Relaxed structures from a DFT study of interstitial H in amorphous Ga-Zn oxide (Ga:Zn = 1:5)

They can include metastable forms and reference structures, such as a clean host or a free molecule. Learned potentials proposed many of the starting structures, and made any amorphous part.

A periodic cell (Ga12HO78Zn60, charge +1), relaxed in r2SCAN:
151
Lattice="12.4633 0 0 0 12.4633 0 0 0 12.4633" pbc="T T T"
O 7.261 3.281 0.127
O 2.176 4.412 0.13
O 7.271 6.909 0.326
O 6.362 0.029 0.617
O 5.078 9.627 0.818
Zn 0.452 4.974 0.943
O 10.054 8.12 0.898
O 0.222 9.238 0.935
O 2.912 11.822 0.87
O 3.199 6.958 0.987
Zn 11.947 7.418 1.079
Zn 7.093 8.822 1.135
Zn 10.893 10.174 1.083
O 4.599 2.583 1.181
Zn 2.705 2.824 1.198
O 11.807 3.443 1.189
Zn 7.372 1.571 1.28
Zn 9.877 3.848 1.431
Zn 4.813 11.598 1.406
Zn 10.28 0.52 1.576
Zn 6.299 5.854 1.646
H 9.413 8.23 1.638
Ga 4.216 8.304 1.75
O 12.185 0.616 1.987
O 9.205 2.041 2.023
Zn 1.685 0.233 2.081
Zn 1.495 9.593 2.252
O 0.438 6.36 2.424
O 5.752 7.649 2.532
O 10.371 11.149 2.624
Zn 0.001 2.448 2.747
Zn 2.374 6.36 2.722
O 1.933 2.061 2.801
O 8.189 8.709 2.847
Zn 5.368 3.091 2.923
O 9.94 5.185 2.881
O 2.888 8.547 2.99
O 6.853 1.733 3.161
O 6.091 4.84 3.225
O 1.286 11.132 3.325
O 4.693 11.476 3.364
Zn 9.404 6.898 3.546
Zn 11.987 11.932 3.597
Zn 9.534 9.78 3.761
O 3.023 5.045 3.948
Zn 5.529 0.663 4.003
Zn 8.623 2.018 3.971
Ga 6.791 7.949 4.042
O 11.244 2.736 4.152
O 10.777 8.11 4.215
Zn 12.288 6.863 4.273
Zn 2.929 11.264 4.319
Ga 10.47 4.361 4.464
Zn 2.699 2.117 4.595
O 4.608 2.359 4.609
O 7.897 6.668 4.682
Zn 4.732 5.321 4.752
Zn 7.356 4.862 4.883
Zn 3.212 8.082 4.901
Zn 5.447 10.553 5.056
O 8.854 3.686 5.166
O 1.572 7.055 5.157
O 4.98 7.242 5.261
O 11.928 0.213 5.405
Zn 1.722 4.966 5.422
O 2.575 0.305 5.509
O 11.606 5.391 5.502
O 6.765 9.186 5.511
O 3.64 9.868 5.505
O 9.673 10.285 5.635
O 8.869 0.955 5.683
Zn 12.073 2.246 5.823
O 1.43 3.053 5.782
Zn 10.17 12.087 5.779
O 5.786 12.329 5.77
Zn 10.623 8.511 6.149
O 5.91 4.539 6.179
Zn 5.514 2.69 6.403
Zn 0.968 12.305 6.544
Zn 4.109 0.287 6.717
Ga 5.897 7.921 6.719
Zn 7.371 0.271 6.797
Zn 9.073 2.63 6.882
Zn 8.28 9.752 6.947
Zn 1.254 7.224 7.059
O 10.996 3.025 7.33
O 12.067 8.184 7.344
Zn 3.181 9.911 7.38
O 7.207 2.125 7.542
Zn 2.161 2.549 7.52
Zn 11.792 4.912 7.472
O 1.415 5.294 7.487
O 4.087 2.051 7.563
O 6.977 6.8 7.625
O 9.367 8.351 7.717
O 1.403 10.892 7.769
O 7.319 11.109 7.875
O 0.95 1.15 8.095
Zn 6.093 5.159 8.077
O 5.199 8.942 8.095
O 4.123 11.465 8.138
O 2.435 8.29 8.193
O 4.318 5.787 8.421
Zn 0.682 9.35 8.528
Ga 5.706 10.693 8.637
Ga 2.699 5.122 8.828
Zn 11.819 2.026 8.87
Zn 8.215 7.199 8.926
Zn 10.851 7.72 8.947
Zn 3.997 7.609 9.111
Zn 2.061 12.157 9.066
O 11.481 5.818 9.187
O 10.683 0.505 9.361
O 2.531 3.378 9.369
Zn 7.02 1.926 9.457
Zn 4.038 2.018 9.52
O 8.824 2.791 9.99
O 7.283 5.291 9.979
O 12.433 8.52 10.091
O 3.237 0.494 10.321
O 5.542 2.685 10.445
O 2.331 6.083 10.411
Zn 0.512 6.698 10.42
O 9.293 7.672 10.431
O 7.791 0.341 10.503
O 5.732 10.763 10.48
Ga 9.437 1.143 10.555
O 12.095 3.094 10.561
Zn 11.121 4.766 10.819
Zn 11.565 12.02 10.762
O 4.681 7.526 10.924
O 0.972 11.494 10.947
Zn 1.545 3.295 11.004
Ga 8.125 4.052 11.114
Zn 6.187 6.342 11.17
Zn 9.3 9.389 11.246
Zn 5.144 9.255 11.393
Zn 0.292 9.725 11.51
O 10.821 10.444 11.645
Ga 6.978 11.594 11.613
Ga 2.283 0.112 11.794
Ga 3.325 5.856 11.997
O 10.488 0.847 12.077
O 9.558 4.799 12.059
O 12.079 6.147 12.06
Ga 5.451 3.269 12.18
Zn 9.134 6.706 12.154
O 7.809 10.037 12.222
O 1.53 1.739 12.311
Zn 12.012 2.043 12.315
O 5.024 5.098 12.252

A periodic cell (Ga12HO78Zn60, charge +1), relaxed in HSE06:
151
Lattice="12.4633 0 0 0 12.4633 0 0 0 12.4633" pbc="T T T"
O 7.254 3.292 0.123
O 2.167 4.401 0.13
O 7.267 6.916 0.332
O 6.362 0.024 0.616
O 5.072 9.617 0.823
Zn 0.445 4.969 0.941
O 10.051 8.112 0.921
O 0.231 9.226 0.933
O 2.91 11.829 0.856
O 3.214 6.941 0.986
Zn 11.952 7.41 1.076
Zn 7.1 8.83 1.139
Zn 10.89 10.135 1.089
O 4.604 2.6 1.171
Zn 2.71 2.812 1.19
O 11.802 3.44 1.192
Zn 7.363 1.576 1.28
Zn 9.876 3.846 1.444
Zn 4.81 11.591 1.406
Zn 10.284 0.514 1.577
Zn 6.314 5.866 1.658
H 9.407 8.223 1.653
Ga 4.223 8.286 1.746
O 12.183 0.613 1.995
O 9.202 2.028 2.025
Zn 1.678 0.234 2.068
Zn 1.502 9.592 2.249
O 0.435 6.351 2.425
O 5.755 7.654 2.541
O 10.382 11.137 2.621
Zn 0.001 2.442 2.744
Zn 2.368 6.365 2.724
O 1.936 2.057 2.794
Zn 5.371 3.089 2.921
O 9.931 5.18 2.896
O 8.193 8.715 2.851
O 2.89 8.53 2.976
O 6.848 1.729 3.159
O 6.1 4.837 3.221
O 1.299 11.131 3.313
O 4.697 11.479 3.362
Zn 9.411 6.898 3.562
Zn 11.998 11.92 3.593
Zn 9.543 9.781 3.77
Zn 5.529 0.661 4.011
Zn 8.613 2.007 3.971
O 3.03 5.06 3.955
Ga 6.801 7.957 4.041
O 11.264 2.748 4.161
O 10.782 8.11 4.222
Zn 12.288 6.852 4.278
Zn 2.936 11.266 4.319
Ga 10.468 4.354 4.47
Zn 2.697 2.11 4.59
O 4.606 2.353 4.601
Zn 4.748 5.337 4.734
O 7.894 6.672 4.68
Zn 7.363 4.864 4.88
Zn 3.217 8.086 4.895
Zn 5.445 10.558 5.06
O 8.852 3.677 5.157
O 1.574 7.056 5.155
O 4.986 7.251 5.26
O 11.93 0.205 5.401
Zn 1.745 4.967 5.432
O 2.579 0.302 5.51
O 11.579 5.4 5.508
O 6.768 9.19 5.502
O 3.638 9.869 5.503
O 9.681 10.286 5.646
O 8.87 0.943 5.685
Zn 12.082 2.251 5.828
O 1.442 3.055 5.784
Zn 10.179 12.087 5.8
O 5.788 12.331 5.774
O 5.91 4.531 6.165
Zn 10.626 8.512 6.157
Zn 5.508 2.687 6.396
Zn 0.972 12.302 6.538
Zn 4.11 0.283 6.724
Ga 5.908 7.931 6.707
Zn 7.369 0.27 6.802
Zn 9.067 2.625 6.869
Zn 8.296 9.751 6.959
Zn 1.259 7.224 7.054
O 10.992 3.027 7.33
O 12.072 8.185 7.344
Zn 3.182 9.925 7.381
O 7.208 2.119 7.547
Zn 2.164 2.543 7.522
Zn 11.782 4.918 7.471
O 1.415 5.297 7.492
O 4.087 2.049 7.561
O 6.973 6.807 7.62
O 9.369 8.338 7.724
O 1.402 10.896 7.77
O 7.326 11.105 7.879
Zn 6.068 5.181 8.04
O 0.933 1.158 8.083
O 5.211 8.944 8.082
O 4.14 11.459 8.136
O 2.442 8.293 8.18
O 4.302 5.785 8.421
Zn 0.696 9.34 8.516
Ga 5.714 10.687 8.634
Ga 2.689 5.126 8.837
Zn 11.8 2.024 8.869
Zn 8.228 7.163 8.925
Zn 10.86 7.729 8.952
Zn 4.008 7.614 9.096
Zn 2.01 12.171 9.075
O 11.476 5.823 9.19
O 10.672 0.503 9.37
O 2.531 3.383 9.369
Zn 7.03 1.928 9.466
Zn 4.035 2.016 9.518
O 8.821 2.795 10.014
O 7.302 5.317 9.999
O 12.445 8.529 10.09
O 3.215 0.496 10.308
O 5.54 2.672 10.445
O 2.326 6.078 10.418
Zn 0.508 6.707 10.422
O 9.293 7.684 10.434
O 7.8 0.341 10.512
O 5.738 10.771 10.474
Ga 9.437 1.149 10.564
O 12.09 3.094 10.562
Zn 11.119 4.771 10.822
Zn 11.541 12.011 10.775
O 4.691 7.553 10.905
O 0.959 11.502 10.945
Zn 1.539 3.284 10.998
Ga 8.128 4.067 11.123
Zn 6.172 6.351 11.178
Zn 9.285 9.404 11.23
Zn 5.133 9.276 11.397
Zn 0.288 9.732 11.512
Ga 6.974 11.6 11.61
O 10.816 10.435 11.653
Ga 2.279 0.11 11.784
Ga 3.308 5.836 12.001
O 10.491 0.845 12.077
O 9.557 4.809 12.066
O 12.085 6.144 12.06
Zn 9.125 6.716 12.149
Ga 5.452 3.276 12.168
O 5.007 5.093 12.22
O 7.802 10.043 12.216
O 1.528 1.73 12.307
Zn 12.009 2.051 12.315

A periodic cell (Ga12HO78Zn60, charge +1), relaxed in r2SCAN:
151
Lattice="12.4633 0 0 0 12.4633 0 0 0 12.4633" pbc="T T T"
O 7.269 3.288 0.117
O 2.199 4.364 0.13
O 7.242 6.959 0.349
O 6.405 0.016 0.646
O 5.069 9.629 0.804
O 2.929 11.822 0.875
Zn 0.486 4.925 0.974
O 3.139 6.968 0.957
O 0.072 9.208 1.01
Zn 10.56 9.763 1.016
Zn 11.897 7.318 1.087
Zn 7.104 8.867 1.14
O 4.599 2.565 1.171
Zn 2.7 2.757 1.197
O 11.837 3.377 1.172
O 9.998 7.853 1.246
Zn 7.391 1.593 1.277
Zn 9.9 3.829 1.4
Zn 4.836 11.58 1.416
Zn 10.279 0.495 1.518
Zn 6.313 5.899 1.686
Ga 4.175 8.309 1.716
O 9.233 2.038 2.003
H 8.778 10.993 2.019
Zn 1.651 0.154 2.052
O 12.091 0.437 2.19
O 9.726 11.096 2.22
Zn 1.356 9.51 2.32
O 0.451 6.313 2.445
O 5.63 7.586 2.555
Zn 12.417 2.389 2.734
Zn 2.382 6.358 2.722
O 1.887 1.982 2.789
O 10.038 5.138 2.83
Zn 5.372 3.072 2.911
O 7.744 9.266 2.948
Zn 9.498 6.99 3.024
O 2.852 8.558 2.975
O 6.884 1.744 3.163
O 6.097 4.808 3.202
O 1.325 11.085 3.381
O 4.734 11.473 3.373
Zn 9.38 9.648 3.853
Zn 12.281 12.133 3.91
Zn 5.576 0.656 3.999
Zn 8.656 2.068 3.959
O 3.03 5.055 3.961
Ga 6.73 8.039 4.006
O 11.253 2.725 4.179
O 7.987 6.745 4.221
O 10.735 8.137 4.202
Zn 12.268 6.894 4.264
Zn 2.999 11.231 4.324
Ga 10.508 4.393 4.441
Zn 2.693 2.095 4.576
O 4.6 2.332 4.59
Zn 4.767 5.332 4.703
Zn 7.437 4.997 4.775
Zn 3.241 8.076 4.874
O 1.571 7.09 5.142
Zn 5.533 10.547 5.051
O 8.879 3.754 5.15
O 5.028 7.253 5.256
Zn 1.707 4.98 5.412
O 2.566 0.279 5.507
O 11.674 5.382 5.495
O 3.714 9.846 5.511
O 11.909 0.261 5.631
O 6.804 9.166 5.606
O 9.702 10.293 5.648
O 8.873 1.001 5.682
O 1.458 3.047 5.787
Zn 10.123 12.1 5.834
O 5.819 12.332 5.773
Zn 12.081 2.322 5.869
O 5.993 4.553 6.092
Zn 10.631 8.482 6.154
Zn 5.531 2.723 6.363
Zn 4.133 0.292 6.694
Ga 5.91 7.917 6.75
Zn 1.027 12.333 6.658
Zn 7.381 0.308 6.818
Zn 9.074 2.69 6.863
Zn 1.268 7.238 7.044
Zn 8.299 9.745 6.983
O 10.999 3.059 7.362
O 12.083 8.198 7.356
Zn 3.215 9.896 7.374
O 4.126 2.055 7.547
O 7.223 2.167 7.543
Zn 2.198 2.56 7.523
Zn 11.813 4.938 7.484
O 1.438 5.303 7.481
O 7.051 6.768 7.555
O 9.385 8.346 7.753
O 1.446 10.871 7.815
O 7.353 11.136 7.893
Zn 6.103 5.16 7.988
O 5.239 8.932 8.142
O 4.149 11.469 8.125
O 1.018 1.165 8.174
O 2.46 8.281 8.191
O 4.347 5.797 8.38
Zn 0.715 9.333 8.572
Ga 5.734 10.701 8.637
Ga 2.733 5.123 8.81
Zn 11.84 2.02 8.867
Zn 8.236 7.104 8.943
Zn 10.872 7.734 8.972
Zn 4.005 7.603 9.132
Zn 2.138 12.12 9.097
O 11.499 5.84 9.189
O 10.71 0.492 9.36
O 2.577 3.382 9.368
Zn 4.061 1.998 9.511
Zn 7.043 1.969 9.458
O 8.853 2.812 10.005
O 7.309 5.319 9.981
O 12.458 8.512 10.13
O 3.27 0.483 10.356
O 5.55 2.676 10.447
O 2.368 6.07 10.399
Zn 0.552 6.693 10.425
O 7.807 0.365 10.5
Ga 9.458 1.151 10.536
O 12.123 3.135 10.52
O 9.291 7.629 10.461
O 5.747 10.784 10.481
Zn 11.123 4.802 10.821
Zn 11.549 11.959 10.77
O 4.702 7.537 10.926
Zn 1.575 3.291 10.993
O 0.961 11.448 10.987
Ga 8.149 4.084 11.123
Zn 9.216 9.408 11.064
Zn 6.201 6.352 11.189
Zn 5.153 9.268 11.382
Zn 0.231 9.701 11.596
O 10.751 10.376 11.617
Ga 6.989 11.621 11.606
Ga 2.273 0.084 11.798
Ga 3.322 5.83 12.005
O 10.529 0.838 12.051
O 9.571 4.832 12.071
O 12.156 6.085 12.057
Zn 12.001 2.083 12.211
Ga 5.456 3.274 12.178
O 5.023 5.096 12.233
O 7.845 10.064 12.197
O 1.496 1.7 12.314
Zn 9.148 6.768 12.28

A periodic cell (Ga12HO78Zn60, charge +1), relaxed in HSE06:
151
Lattice="12.4633 0 0 0 12.4633 0 0 0 12.4633" pbc="T T T"
O 7.246 3.299 0.107
O 2.146 4.339 0.131
O 7.256 6.934 0.401
O 6.396 0.016 0.64
O 5.059 9.614 0.811
O 2.921 11.815 0.86
Zn 0.448 4.918 0.974
O 3.188 6.902 0.956
O 0.1 9.202 0.997
Zn 10.59 9.752 1.02
Zn 11.917 7.321 1.08
O 4.597 2.595 1.161
Zn 2.7 2.746 1.186
O 11.819 3.364 1.176
O 10.016 7.851 1.243
Zn 7.097 8.89 1.158
Zn 7.371 1.604 1.272
Zn 9.89 3.819 1.404
Zn 4.83 11.564 1.415
Zn 10.282 0.494 1.52
Ga 4.193 8.264 1.695
Zn 6.526 5.971 1.878
Zn 1.645 0.163 2.033
O 9.221 2.023 2.001
H 8.81 10.966 2.054
O 12.09 0.437 2.197
O 9.757 11.083 2.229
Zn 1.393 9.515 2.301
O 0.451 6.305 2.445
O 5.658 7.635 2.584
Zn 12.416 2.383 2.733
Zn 2.382 6.345 2.722
O 1.887 1.982 2.784
O 10.029 5.128 2.835
Zn 5.369 3.085 2.904
O 2.861 8.514 2.944
Zn 9.535 6.991 3.023
O 7.773 9.299 2.958
O 6.873 1.751 3.155
O 6.112 4.799 3.255
O 1.342 11.083 3.359
O 4.737 11.483 3.371
Zn 9.412 9.662 3.871
Zn 12.303 12.115 3.903
Zn 5.569 0.667 4.001
Zn 8.638 2.061 3.956
O 3.046 5.064 3.98
Ga 6.758 8.09 4.022
O 7.958 6.733 4.14
O 11.267 2.739 4.183
O 10.736 8.138 4.212
Zn 12.274 6.882 4.273
Zn 3.004 11.244 4.32
Ga 10.502 4.388 4.443
Zn 2.695 2.104 4.572
O 4.602 2.342 4.588
Zn 4.779 5.349 4.731
Zn 7.441 5.009 4.832
Zn 3.246 8.083 4.858
O 8.878 3.75 5.148
O 1.575 7.093 5.143
Zn 5.517 10.561 5.065
O 5.023 7.265 5.27
Zn 1.735 4.986 5.429
O 2.565 0.285 5.498
O 11.637 5.396 5.499
O 3.703 9.852 5.503
O 11.917 0.255 5.615
O 6.803 9.175 5.61
O 8.879 0.987 5.673
O 9.712 10.298 5.671
O 1.465 3.056 5.787
O 5.816 12.342 5.77
Zn 12.091 2.328 5.867
Zn 10.141 12.105 5.862
O 5.995 4.562 6.13
Zn 10.633 8.486 6.17
Zn 5.532 2.73 6.364
Zn 1.031 12.336 6.649
Zn 4.128 0.303 6.689
Zn 7.381 0.306 6.807
Zn 9.074 2.681 6.849
Ga 5.901 7.928 6.753
Zn 1.28 7.238 7.043
Zn 8.306 9.748 7.004
O 10.999 3.058 7.357
O 12.086 8.186 7.355
Zn 3.21 9.907 7.372
O 4.12 2.063 7.536
O 7.234 2.154 7.539
Zn 2.199 2.568 7.525
Zn 11.802 4.944 7.48
O 1.434 5.303 7.488
O 7.045 6.787 7.555
O 9.382 8.338 7.762
O 1.433 10.874 7.807
O 7.346 11.138 7.892
Zn 6.088 5.193 8.019
O 5.234 8.954 8.125
O 4.145 11.477 8.111
O 1.007 1.177 8.156
O 2.461 8.29 8.188
O 4.322 5.816 8.369
Zn 0.719 9.322 8.556
Ga 5.724 10.716 8.63
Ga 2.724 5.136 8.823
Zn 11.826 2.014 8.862
Zn 8.235 7.086 8.954
Zn 10.869 7.737 8.977
Zn 4.012 7.618 9.138
Zn 2.094 12.129 9.093
O 11.479 5.836 9.19
O 10.707 0.488 9.365
O 2.584 3.394 9.37
Zn 7.072 1.936 9.453
Zn 4.059 1.991 9.497
O 8.854 2.81 10.027
O 7.312 5.339 9.999
O 12.451 8.518 10.121
O 3.235 0.49 10.34
O 5.57 2.571 10.447
O 2.343 6.085 10.398
Zn 0.525 6.695 10.42
O 7.843 0.344 10.503
Ga 9.472 1.156 10.547
O 12.114 3.122 10.522
O 9.282 7.642 10.472
O 5.726 10.838 10.466
Zn 11.114 4.79 10.819
Zn 11.529 11.943 10.777
O 4.754 7.595 10.9
Zn 1.566 3.259 10.98
O 0.949 11.446 10.978
Ga 8.138 4.089 11.125
Zn 9.194 9.422 11.066
Zn 6.172 6.34 11.246
Zn 5.176 9.314 11.381
Zn 0.231 9.7 11.584
O 10.742 10.363 11.625
Ga 6.975 11.638 11.598
Ga 2.269 0.068 11.785
O 4.929 5.016 12.005
Ga 3.268 5.769 11.996
O 10.538 0.828 12.054
Ga 5.443 3.253 12.139
O 9.562 4.825 12.072
O 12.141 6.083 12.055
Zn 12.004 2.079 12.215
O 7.79 10.05 12.166
O 1.493 1.676 12.315
Zn 9.156 6.767 12.274

A periodic cell (Ga12HO78Zn60, charge -1), relaxed in r2SCAN:
151
Lattice="12.4633 0 0 0 12.4633 0 0 0 12.4633" pbc="T T T"
O 7.21 3.203 0.003
O 2.158 4.372 0.099
O 7.222 6.924 0.467
O 6.491 12.445 0.631
O 5.125 9.591 0.847
O 3.099 12.016 0.792
Zn 0.484 4.899 0.978
O 3.359 6.81 1.004
O 0.103 9.066 1.004
Zn 2.721 2.765 1.141
Zn 11.87 7.25 1.098
Zn 10.657 9.796 1.138
Zn 7.431 1.585 1.248
O 4.618 2.613 1.16
O 11.847 3.368 1.164
O 9.988 7.852 1.241
Zn 7.156 8.963 1.155
Zn 9.943 3.788 1.415
Zn 4.897 11.576 1.388
Zn 10.284 0.415 1.528
Ga 4.252 8.258 1.746
O 12.204 0.636 1.931
Zn 1.705 0.216 1.967
O 9.258 1.999 2.015
Zn 6.606 6.051 2.042
Zn 1.393 9.471 2.263
O 0.475 6.276 2.458
O 10.395 11.101 2.548
Zn 2.418 6.308 2.706
O 1.932 2.056 2.755
Zn 12.451 2.414 2.785
O 10.034 5.125 2.833
O 5.646 7.664 2.78
Zn 5.399 3.105 2.877
O 2.851 8.472 2.937
O 7.887 9.335 2.907
Zn 9.582 7.005 3.032
O 6.892 1.762 3.119
O 1.347 11.104 3.213
O 6.099 4.813 3.32
O 4.78 11.469 3.337
Zn 12.014 11.857 3.459
Zn 9.54 9.82 3.775
Zn 5.58 0.675 3.961
Zn 8.652 2.053 3.955
O 3.032 5.033 3.986
Ga 6.921 8.198 4.007
O 7.966 6.712 4.102
O 11.281 2.765 4.218
O 10.756 8.147 4.203
Zn 3 11.242 4.201
Zn 12.283 6.896 4.276
Zn 2.734 2.216 4.516
Ga 10.493 4.398 4.467
O 4.654 2.371 4.579
Zn 4.737 5.32 4.806
Zn 7.415 5.018 4.891
Zn 3.203 8.089 4.88
O 8.85 3.75 5.145
Zn 5.493 10.56 5.069
O 11.916 0.188 5.231
O 1.537 7.105 5.192
O 2.663 0.347 5.331
O 3.685 9.876 5.446
Zn 1.724 5.035 5.451
O 11.579 5.46 5.521
O 4.772 7.145 5.521
O 6.747 9.125 5.624
O 8.9 0.983 5.67
O 1.463 3.109 5.738
O 9.676 10.282 5.674
Zn 10.188 12.091 5.732
O 5.874 12.343 5.715
Zn 12.11 2.235 5.894
O 5.988 4.528 6.185
Zn 10.641 8.492 6.15
Zn 1.035 12.266 6.214
Zn 5.535 2.684 6.379
Zn 4.128 0.28 6.611
Zn 7.42 0.257 6.799
Ga 5.846 7.863 6.795
Zn 9.046 2.677 6.855
Zn 8.31 9.718 7.005
Zn 1.308 7.322 7.114
O 10.936 3.115 7.317
Zn 3.19 9.971 7.348
O 12.075 8.226 7.376
O 1.437 10.864 7.4
O 4.069 2.022 7.508
O 7.205 2.114 7.525
Zn 2.154 2.53 7.466
Zn 11.786 4.976 7.465
O 1.425 5.363 7.503
O 7.082 6.727 7.498
O 0.703 1.247 7.759
O 9.385 8.308 7.762
O 7.383 11.108 7.903
O 4.257 11.458 7.986
Zn 6.079 5.178 8.064
O 5.321 8.885 8.233
O 2.439 8.408 8.27
O 4.328 5.824 8.443
Zn 0.6 9.512 8.527
Ga 5.747 10.684 8.629
Ga 2.725 5.1 8.821
Zn 11.7 2.102 8.85
Zn 8.221 7.073 8.932
Zn 1.243 12.15 8.914
Zn 10.873 7.728 8.984
O 11.471 5.816 9.204
Zn 3.961 7.647 9.202
O 2.512 3.338 9.312
H 12.403 11.089 9.342
O 10.654 0.547 9.369
Zn 3.875 1.703 9.44
Zn 6.972 1.893 9.432
O 2.675 0.327 10.002
O 8.771 2.808 9.958
O 7.276 5.321 9.98
O 12.433 8.514 10.122
O 7.82 0.323 10.433
O 2.342 6.103 10.382
Zn 0.523 6.704 10.422
O 5.383 2.229 10.46
O 9.251 7.562 10.478
O 5.579 10.93 10.46
Ga 9.429 1.186 10.556
O 12.062 3.064 10.561
Zn 11.125 4.756 10.849
Zn 11.47 11.884 10.758
Zn 1.52 3.27 10.952
O 4.77 7.591 10.955
Ga 8.131 4.081 11.1
Zn 9.179 9.34 11.09
Zn 6.172 6.313 11.281
Zn 5.37 9.289 11.385
Ga 6.935 11.645 11.526
Zn 0.15 9.667 11.605
Ga 2.215 0.038 11.727
O 10.614 10.344 11.714
O 0.689 11.496 11.721
O 4.901 4.898 11.765
O 7.564 9.896 11.934
Ga 3.306 5.766 11.963
O 12.134 6.052 12.05
O 10.446 0.837 12.069
Ga 5.398 3.149 12.056
O 9.537 4.804 12.085
O 1.592 1.744 12.24
Zn 12.066 1.914 12.335
Zn 9.129 6.741 12.308

A periodic cell (Ga12HO78Zn60, charge -1), relaxed in HSE06:
151
Lattice="12.4633 0 0 0 12.4633 0 0 0 12.4633" pbc="T T T"
O 7.207 3.216 0.011
O 2.151 4.367 0.106
O 7.229 6.938 0.48
O 6.479 12.447 0.625
O 3.091 12.012 0.782
O 5.118 9.584 0.852
Zn 0.472 4.897 0.972
O 3.356 6.811 0.996
O 0.124 9.069 0.992
Zn 2.724 2.759 1.137
Zn 11.886 7.258 1.086
Zn 10.674 9.788 1.135
O 4.62 2.625 1.151
O 11.843 3.362 1.165
O 10.003 7.85 1.241
Zn 7.158 8.971 1.151
Zn 7.418 1.587 1.25
Zn 9.942 3.779 1.424
Zn 4.89 11.574 1.389
Zn 10.292 0.408 1.523
Ga 4.255 8.245 1.744
O 12.204 0.627 1.935
Zn 1.702 0.218 1.961
O 9.254 1.981 2.018
Zn 6.628 6.072 2.071
Zn 1.41 9.48 2.253
O 0.467 6.273 2.454
O 10.407 11.089 2.55
Zn 2.406 6.315 2.702
O 1.936 2.051 2.752
Zn 12.453 2.406 2.777
O 10.03 5.113 2.843
O 5.639 7.672 2.792
Zn 5.396 3.099 2.879
O 2.852 8.46 2.928
O 7.892 9.341 2.905
Zn 9.596 6.998 3.029
O 6.886 1.756 3.12
O 1.357 11.105 3.206
O 6.096 4.807 3.315
O 4.779 11.471 3.337
Zn 12.024 11.85 3.461
Zn 9.547 9.821 3.78
Zn 5.578 0.671 3.971
Zn 8.644 2.035 3.955
O 3.03 5.05 3.987
Ga 6.933 8.205 3.994
O 7.948 6.702 4.054
O 11.303 2.772 4.222
O 10.751 8.14 4.21
Zn 3.003 11.243 4.209
Zn 12.28 6.886 4.28
Zn 2.728 2.198 4.519
Ga 10.495 4.387 4.469
O 4.648 2.36 4.574
Zn 4.745 5.334 4.785
Zn 7.418 5.001 4.87
Zn 3.206 8.085 4.875
O 8.853 3.739 5.136
Zn 5.487 10.559 5.074
O 11.916 0.177 5.235
O 1.534 7.107 5.192
O 2.66 0.339 5.343
O 3.683 9.872 5.444
Zn 1.738 5.037 5.458
O 11.561 5.459 5.523
O 4.764 7.141 5.539
O 6.746 9.117 5.609
O 8.9 0.968 5.673
O 1.474 3.11 5.745
O 9.675 10.281 5.681
O 5.871 12.34 5.722
Zn 10.197 12.087 5.754
Zn 12.12 2.244 5.899
O 5.986 4.52 6.167
Zn 10.632 8.489 6.158
Zn 1.031 12.272 6.231
Zn 5.529 2.681 6.375
Zn 4.128 0.275 6.624
Zn 7.414 0.256 6.804
Zn 9.043 2.668 6.842
Ga 5.855 7.866 6.784
Zn 8.318 9.716 7.016
Zn 1.302 7.321 7.111
O 10.934 3.113 7.316
Zn 3.182 9.969 7.344
O 12.07 8.225 7.375
O 1.438 10.869 7.412
O 4.07 2.019 7.509
O 7.206 2.11 7.53
Zn 2.155 2.528 7.473
Zn 11.777 4.978 7.466
O 1.424 5.364 7.507
O 7.081 6.727 7.493
O 0.705 1.248 7.767
O 9.378 8.295 7.767
O 7.382 11.103 7.906
Zn 6.047 5.198 8.018
O 4.263 11.441 7.984
O 5.336 8.88 8.223
O 2.44 8.404 8.263
O 4.314 5.82 8.451
Zn 0.597 9.506 8.518
Ga 5.749 10.674 8.627
Zn 11.691 2.093 8.848
Ga 2.712 5.106 8.829
Zn 8.223 7.042 8.941
Zn 1.262 12.152 8.923
Zn 10.873 7.732 8.989
O 11.463 5.817 9.205
Zn 3.971 7.651 9.19
O 2.511 3.346 9.313
H 12.379 11.093 9.318
O 10.635 0.551 9.367
Zn 3.884 1.726 9.446
Zn 6.984 1.9 9.442
O 2.695 0.338 10.006
O 8.769 2.815 9.985
O 7.294 5.347 10.014
O 12.437 8.516 10.12
O 7.823 0.328 10.444
O 2.333 6.092 10.392
Zn 0.517 6.707 10.421
O 5.392 2.257 10.459
O 9.255 7.58 10.482
O 5.59 10.93 10.453
Ga 9.428 1.19 10.562
O 12.063 3.063 10.559
Zn 11.452 11.874 10.746
Zn 11.123 4.756 10.85
O 4.774 7.61 10.944
Zn 1.518 3.268 10.953
Ga 8.133 4.094 11.116
Zn 9.171 9.358 11.086
Zn 6.162 6.325 11.302
Zn 5.349 9.307 11.393
Ga 6.931 11.651 11.525
Zn 0.156 9.677 11.596
Ga 2.22 0.044 11.72
O 10.62 10.34 11.715
O 0.701 11.504 11.671
O 4.892 4.907 11.769
O 7.571 9.918 11.943
Ga 3.294 5.756 11.968
O 12.136 6.05 12.047
O 10.449 0.835 12.064
Ga 5.403 3.165 12.055
O 9.54 4.807 12.094
O 1.593 1.74 12.238
Zn 12.065 1.919 12.327
Zn 9.131 6.748 12.303
